Relaxed structures from a DFT study of SiH4 adsorbed on Si(111), with one Cl on each top Si atom

They can include metastable forms and reference structures, such as a clean host or a free molecule. Learned potentials proposed many of the starting structures, and made any amorphous part.

A slab (Cl9H13Si55), relaxed in r2SCAN+rVV10 with the first 27 atoms held:
77
Lattice="11.531 0 0 -5.7655 9.9862 0 0 0 28" pbc="T T F"
H 1.921 1.11 5
H 5.765 1.11 5
H 9.609 1.11 5
H 0 4.439 5
H 3.843 4.439 5
H 7.687 4.439 5
H -1.922 7.767 5
H 1.921 7.767 5
H 5.765 7.767 5
Si 1.922 1.11 6.495
Si 5.766 1.11 6.495
Si 9.609 1.11 6.495
Si 0 4.438 6.495
Si 3.844 4.438 6.495
Si 7.687 4.438 6.495
Si -1.922 7.767 6.495
Si 1.922 7.767 6.495
Si 5.766 7.767 6.495
Si 0 0 7.28
Si 3.844 0 7.28
Si 7.687 0 7.28
Si -1.922 3.329 7.28
Si 1.922 3.329 7.28
Si 5.766 3.329 7.28
Si -3.844 6.657 7.28
Si 0 6.657 7.28
Si 3.844 6.657 7.28
Si 0.001 0 9.628
Si 3.845 0 9.628
Si 7.688 0 9.628
Si -1.921 3.329 9.628
Si 1.923 3.328 9.628
Si 5.766 3.328 9.628
Si -3.843 6.657 9.628
Si 0 6.657 9.628
Si 3.844 6.657 9.628
Si 0.001 2.219 10.414
Si 3.845 2.219 10.416
Si 7.688 2.219 10.414
Si -1.921 5.547 10.415
Si 1.923 5.547 10.414
Si 5.767 5.547 10.414
Si -3.842 8.876 10.414
Si 0.001 8.876 10.415
Si 3.845 8.876 10.413
Si 0.001 2.219 12.769
Si 3.845 2.219 12.773
Si 7.688 2.219 12.769
Si -1.921 5.547 12.77
Si 1.922 5.546 12.769
Si 5.766 5.547 12.77
Si -3.842 8.877 12.768
Si 0 8.876 12.77
Si 3.845 8.876 12.767
Si 1.922 1.108 13.541
Si 5.767 1.109 13.542
Si 9.61 1.109 13.537
Si 0.001 4.437 13.54
Si 3.845 4.438 13.542
Si 7.688 4.438 13.54
Si -1.921 7.766 13.54
Si 1.923 7.766 13.537
Si 5.767 7.767 13.537
Cl 1.918 1.105 15.603
Cl 5.771 1.107 15.603
Cl 9.611 1.106 15.599
Cl 0.002 4.435 15.602
Cl 3.845 4.443 15.604
Cl 7.688 4.437 15.602
Cl -1.921 7.767 15.602
Cl 1.926 7.765 15.599
Cl 5.766 7.768 15.598
H 3.921 7.472 18.333
H 5.063 9.609 18.348
H 2.643 9.526 18.37
Si 3.881 8.863 18.844
H 3.898 8.844 20.326

A slab (Cl9H13Si55), relaxed in r2SCAN+rVV10 with the first 27 atoms held:
77
Lattice="11.531 0 0 -5.7655 9.9862 0 0 0 28" pbc="T T F"
H 1.921 1.11 5
H 5.765 1.11 5
H 9.609 1.11 5
H 0 4.439 5
H 3.843 4.439 5
H 7.687 4.439 5
H -1.922 7.767 5
H 1.921 7.767 5
H 5.765 7.767 5
Si 1.922 1.11 6.495
Si 5.766 1.11 6.495
Si 9.609 1.11 6.495
Si 0 4.438 6.495
Si 3.844 4.438 6.495
Si 7.687 4.438 6.495
Si -1.922 7.767 6.495
Si 1.922 7.767 6.495
Si 5.766 7.767 6.495
Si 0 0 7.28
Si 3.844 0 7.28
Si 7.687 0 7.28
Si -1.922 3.329 7.28
Si 1.922 3.329 7.28
Si 5.766 3.329 7.28
Si -3.844 6.657 7.28
Si 0 6.657 7.28
Si 3.844 6.657 7.28
Si 0 0 9.629
Si 3.844 0 9.628
Si 7.688 0 9.628
Si -1.921 3.329 9.629
Si 1.922 3.329 9.628
Si 5.766 3.329 9.629
Si -3.843 6.657 9.629
Si -0.001 6.657 9.628
Si 3.844 6.657 9.628
Si 0.001 2.219 10.416
Si 3.845 2.219 10.414
Si 7.689 2.219 10.415
Si -1.921 5.547 10.418
Si 1.922 5.548 10.414
Si 5.767 5.548 10.414
Si -3.843 8.876 10.416
Si 0.001 8.876 10.415
Si 3.845 8.876 10.416
Si 0.001 2.219 12.771
Si 3.845 2.217 12.769
Si 7.69 2.219 12.77
Si -1.921 5.547 12.774
Si 1.922 5.547 12.769
Si 5.768 5.548 12.769
Si -3.843 8.877 12.772
Si 0.001 8.874 12.77
Si 3.845 8.876 12.771
Si 1.924 1.11 13.542
Si 5.769 1.108 13.538
Si 9.611 1.109 13.542
Si 0.002 4.437 13.543
Si 3.846 4.438 13.534
Si 7.688 4.436 13.544
Si -1.921 7.767 13.543
Si 1.924 7.766 13.542
Si 5.767 7.766 13.542
Cl 1.929 1.115 15.604
Cl 5.769 1.108 15.6
Cl 9.611 1.11 15.604
Cl 0.007 4.435 15.605
Cl 3.843 4.446 15.597
Cl 7.679 4.432 15.606
Cl -1.919 7.77 15.605
Cl 1.923 7.765 15.603
Cl 5.768 7.765 15.604
H 3.92 1.51 18.206
H 5.416 3.405 18.363
H 3.033 3.714 18.652
Si 4.172 2.797 18.894
H 4.32 2.558 20.35
